Relaxed surfaces of CaBi2O4 (P42/mbc)

Miller indices refer to the conventional cell with roughly a = 9.2 Å, c = 6.5 Å. A slab's termination, or an adsorbate's site, needn't be the most stable one. Unless it was free, the lattice is the bulk crystal's, which may come from another functional.

A (111) slab (40 Bi, 20 Ca and 80 O atoms), relaxed in r2SCAN:
140
Lattice="11.2296 0 0 3.7394 10.5887 0 0 0 37.8426" pbc="T T F"
O 4.85 9.887 7.856
O 6.446 1.337 8.478
Ca 8.541 2.099 8.521
O 10.906 2.317 8.546
Bi 5.313 3.043 8.542
Ca 4.799 7.72 8.53
O 13.086 10.454 8.509
O 7.219 4.088 8.646
O 7.265 7.365 8.688
Bi 12.223 8.621 9.056
Bi 7.389 9.449 9.249
Bi 11.303 0.289 9.251
O 2.776 7.729 9.428
Bi 11.316 4.12 9.588
O 5.045 5.666 9.557
O 2.107 3.99 9.702
Bi 7.035 5.706 9.983
O 5.679 8.874 10.444
O 4.973 2.548 10.568
O 8.498 2.057 10.738
Ca 6.6 0.727 10.776
Ca 3.094 5.827 10.812
O 8.659 9.726 10.787
O 11.836 9.336 10.986
Bi 2.952 2.359 11.257
O 11.065 3.331 11.522
O 12.139 6.347 11.661
Bi 9.863 1.696 12.199
O 3.111 4.005 12.439
Bi 5.095 8.933 12.492
O 4.072 7.032 12.568
Bi 11.98 8.091 12.71
O 3.08 0.887 13.026
O 6.657 0.62 13.06
Ca 8.53 9.819 13.071
Ca 12.233 4.557 13.177
O 9.942 7.959 13.306
O 6.819 8.226 13.27
O 8.821 2.613 13.794
Bi 8.912 6.166 13.765
O 11.948 2.441 14.132
Bi 6.809 2.185 14.337
Bi 4.32 5.917 14.361
O 10.605 5.369 14.559
O 2.267 5.689 14.807
Bi 2.476 1.668 14.867
O 8.321 10.185 15.387
Ca 10.316 3.297 15.501
O 4.557 7.617 15.476
O 8.103 6.754 15.633
Ca 6.672 8.592 15.559
O 5.29 10.487 15.604
Bi 14.452 10.255 15.986
O 7.155 1.016 16.075
O 8.27 3.847 16.439
Bi 9.927 9.779 16.566
Bi 12.561 6.117 16.67
O 10.506 1.47 16.908
O 11.638 4.267 17.132
Bi 8.109 5.615 17.425
Ca 8.442 1.979 17.784
O 6.026 5.379 17.759
O 3.007 5.712 17.758
Ca 4.693 7.29 17.78
O 6.768 8.315 17.822
O 3.35 9.188 17.806
Bi 5.103 3.53 18.22
O 8.952 10.339 18.374
O 11.971 10.457 18.7
Bi 6.908 10.045 18.89
Bi 11.823 3.205 18.953
O 6.76 2.793 19.143
O 9.78 2.911 19.468
Bi 13.629 9.72 19.623
O 4.151 4.062 20.037
O 11.963 4.935 20.02
Ca 6.55 0.682 20.059
Ca 2.809 5.96 20.063
O 4.495 7.537 20.085
O 12.705 7.871 20.084
Bi 10.623 7.635 20.418
O 7.094 8.983 20.711
O 4.486 1.191 20.934
Bi 6.17 7.133 21.173
Bi 8.804 3.471 21.277
O 10.461 9.403 21.404
O 7.836 1.645 21.768
Bi 4.279 2.995 21.857
O 2.211 2.763 22.239
O 10.628 6.496 22.209
Ca 12.059 4.658 22.284
Ca 8.416 9.953 22.341
O 2.944 5.632 22.367
O 10.41 3.065 22.456
Bi 1.286 0.993 22.976
O 5.235 7.561 23.036
O 8.127 7.881 23.284
Bi 8.183 0.476 23.506
Bi 3.181 7.333 23.482
O 3.043 0.22 23.711
O 6.171 0.048 24.049
Bi 9.82 7.084 24.078
O 8.789 5.291 24.536
O 11.912 5.024 24.573
Ca 6.498 8.693 24.666
O 0.682 1.775 24.816
O 8.334 2.041 24.783
Ca 10.201 3.431 24.772
Bi 6.751 5.159 25.133
O 3.43 6.218 25.275
Bi 2.407 4.317 25.35
O 4.39 9.245 25.403
Bi 5.128 0.966 25.644
O 6.592 6.903 26.182
O 7.666 9.919 26.321
Bi 0.81 0.302 26.585
O 6.895 3.914 26.856
Ca 4.407 7.423 27.031
O 6.494 0.604 27.105
Ca 8.391 1.935 27.066
O 10.072 3.523 27.055
O 10.019 0.113 27.274
O 1.822 4.376 27.399
Bi 11.696 7.544 27.86
O 5.395 9.26 28.141
O 13.686 7.584 28.285
Bi 7.415 9.13 28.255
O 4.725 5.52 28.415
Bi 3.689 2.373 28.592
Bi 11.342 3.801 28.594
Bi 6.508 4.629 28.787
O 11.467 5.885 29.155
O 11.512 9.162 29.197
O 4.086 0.344 29.297
Ca 6.451 0.562 29.322
O 5.645 2.796 29.333
Ca 2.702 5.53 29.313
Bi 13.418 10.207 29.3
O 8.545 1.324 29.365
O 2.651 3.363 29.987

A (201) slab (24 Bi, 12 Ca and 48 O atoms), relaxed in r2SCAN with the first 36 atoms held:
84
Lattice="9.1713 0 0 0 15.8771 0 0 0 27.2773" pbc="T T F"
Bi 1.566 4.329 11.253
Bi 3.019 12.267 11.253
O 7.52 2.272 11.355
O 6.237 10.211 11.355
O 2.935 5.658 12.179
O 1.651 13.597 12.179
Bi 6.152 3.602 12.281
Bi 7.605 11.54 12.281
Ca 0 1.318 12.703
Ca 4.586 9.257 12.703
O 1.383 3.158 12.907
O 5.481 7.136 12.896
O 3.202 11.097 12.907
O 8.275 15.074 12.896
Bi 7.508 7.03 13.046
Bi 6.249 14.968 13.046
O 7.52 4.917 13.227
O 6.237 12.856 13.227
O 1.651 0.365 14.051
O 2.935 8.303 14.051
Bi 2.922 6.191 14.232
Bi 1.663 14.129 14.232
O 7.788 2.123 14.37
O 0.896 6.085 14.381
O 5.969 10.062 14.37
O 3.69 14.023 14.381
Ca 0 3.963 14.574
Ca 4.586 11.902 14.574
Bi 3.019 1.68 14.996
Bi 1.566 9.619 14.996
O 7.52 7.562 15.098
O 6.237 15.5 15.098
O 1.651 3.01 15.922
O 2.935 10.948 15.922
Bi 7.605 0.953 16.024
Bi 6.152 8.891 16.024
Bi 4.069 7.582 7.58
Bi 0.516 15.52 7.58
O 2.053 0.93 8.139
O 2.533 8.868 8.139
O 5.861 2.181 8.705
O 3.666 5.964 8.74
O 7.896 10.119 8.705
O 0.919 13.903 8.74
O 8.162 0.167 8.949
O 5.595 8.106 8.949
Ca 4.584 3.912 8.961
Ca 0.002 11.851 8.961
Bi 7.786 2.239 9.226
Bi 5.971 10.177 9.226
Bi 2.887 0.927 10.049
Bi 1.699 8.866 10.049
O 2.971 3.06 10.273
O 1.615 10.998 10.273
O 5.871 4.731 10.604
O 7.886 12.669 10.604
Ca 4.635 6.661 10.778
Ca 9.122 14.6 10.778
O 1.08 0.697 10.864
O 3.506 8.635 10.864
O 8.091 4.585 16.414
O 5.665 12.523 16.414
Ca 0.049 6.559 16.499
Ca 4.536 14.498 16.499
O 3.3 0.551 16.673
O 1.285 8.489 16.673
O 6.201 2.222 17.004
O 7.556 10.16 17.004
Bi 6.284 4.355 17.228
Bi 7.472 12.293 17.228
Bi 1.386 3.043 18.051
Bi 3.2 10.982 18.051
Ca 4.588 1.369 18.316
O 1.01 5.115 18.328
Ca 9.169 9.308 18.316
O 3.576 13.053 18.328
O 8.252 7.256 18.538
O 5.505 15.194 18.538
O 3.31 3.101 18.572
O 1.275 11.04 18.572
O 7.118 4.352 19.139
O 6.639 12.291 19.139
Bi 8.655 5.638 19.697
Bi 5.102 13.577 19.697

A (112) slab (32 Bi, 16 Ca and 64 O atoms), relaxed in r2SCAN with the first 44 atoms held:
112
Lattice="12.9701 0 0 0 14.4989 0 0 0 26.9219" pbc="T T F"
O 9.383 5.803 11.283
O 3.587 13.053 11.283
O 0.908 0.72 12.012
Ca 3.243 0.72 12.012
O 5.578 0.72 12.012
Ca 9.728 0.72 12.012
Bi 2.284 4.283 12.042
Bi 10.686 4.406 11.981
Ca 3.243 7.969 12.012
O 7.393 7.969 12.012
Ca 9.728 7.969 12.012
O 12.063 7.969 12.012
Bi 10.686 11.532 12.042
Bi 2.284 11.655 11.981
O 3.587 2.885 12.741
O 9.383 10.135 12.741
Bi 6.554 2.301 13.032
Bi 6.417 9.551 13.032
O 3.243 5.88 13.055
O 9.728 13.13 13.055
O 11.339 1.752 13.307
O 1.631 9.001 13.307
O 8.116 1.135 13.615
O 4.854 8.385 13.615
Bi 12.902 0.586 13.889
O 9.728 4.257 13.867
Bi 0.069 7.836 13.889
O 3.243 11.506 13.867
O 2.898 0.002 14.181
O 10.072 7.252 14.181
O 0.908 2.168 14.91
Ca 3.243 2.168 14.91
O 5.578 2.168 14.91
Ca 9.728 2.168 14.91
Bi 4.201 5.731 14.941
Bi 8.769 5.854 14.88
Ca 3.243 9.417 14.91
O 7.393 9.417 14.91
Ca 9.728 9.417 14.91
O 12.063 9.417 14.91
Bi 8.769 12.981 14.941
Bi 4.201 13.103 14.88
O 2.898 4.333 15.639
O 10.072 11.583 15.639
O 1.556 4.354 8.114
O 11.414 11.604 8.114
O 10.781 1.218 8.552
O 10.739 4.296 8.57
O 2.189 8.468 8.552
O 2.232 11.546 8.57
Bi 3.202 3.052 8.674
Bi 9.768 10.301 8.674
Bi 9.362 2.594 8.943
Bi 3.608 9.843 8.943
O 12.231 6.546 9.038
O 7.709 7.143 9.045
O 0.739 13.796 9.038
O 5.261 14.393 9.045
Ca 2.943 6.432 9.081
Ca 9.808 6.486 9.094
Ca 3.162 13.736 9.094
Ca 10.027 13.681 9.081
Bi 12.737 4.553 9.299
Bi 0.233 11.803 9.299
O 2.44 1.481 9.699
O 10.53 8.73 9.699
O 8.314 0.38 10.058
Bi 12.813 0.891 10.142
O 4.656 7.629 10.058
Bi 0.157 8.14 10.142
O 3.462 4.421 10.233
O 9.508 11.67 10.233
Bi 6.495 6.635 10.572
Bi 6.475 13.884 10.572
O 1.551 6.711 10.796
O 11.419 13.961 10.796
O 9.741 2.799 11.012
O 3.229 10.049 11.012
O 9.714 0.088 15.91
O 3.256 7.338 15.91
O 8.036 3.426 16.126
O 4.934 10.675 16.126
Bi 0.01 3.502 16.35
Bi 12.96 10.751 16.35
O 9.947 5.716 16.689
O 3.023 12.965 16.689
Bi 6.643 1.997 16.78
Bi 6.328 9.246 16.78
O 11.141 2.508 16.864
O 1.829 9.757 16.864
O 4.045 1.407 17.223
O 8.925 8.656 17.223
Bi 6.252 5.584 17.622
Bi 6.718 12.833 17.622
Ca 3.323 3.651 17.828
Ca 9.429 3.705 17.841
Ca 9.647 10.9 17.828
Ca 3.542 10.954 17.841
O 1.224 2.994 17.877
O 5.746 3.591 17.884
O 11.746 10.243 17.877
O 7.224 10.84 17.884
Bi 10.093 0.294 17.979
Bi 2.877 7.543 17.979
Bi 9.688 7.085 18.248
Bi 3.283 14.335 18.248
O 8.674 1.669 18.37
O 4.254 5.841 18.352
O 4.296 8.919 18.37
O 8.717 13.09 18.352
O 8.041 5.783 18.807
O 4.929 13.032 18.807
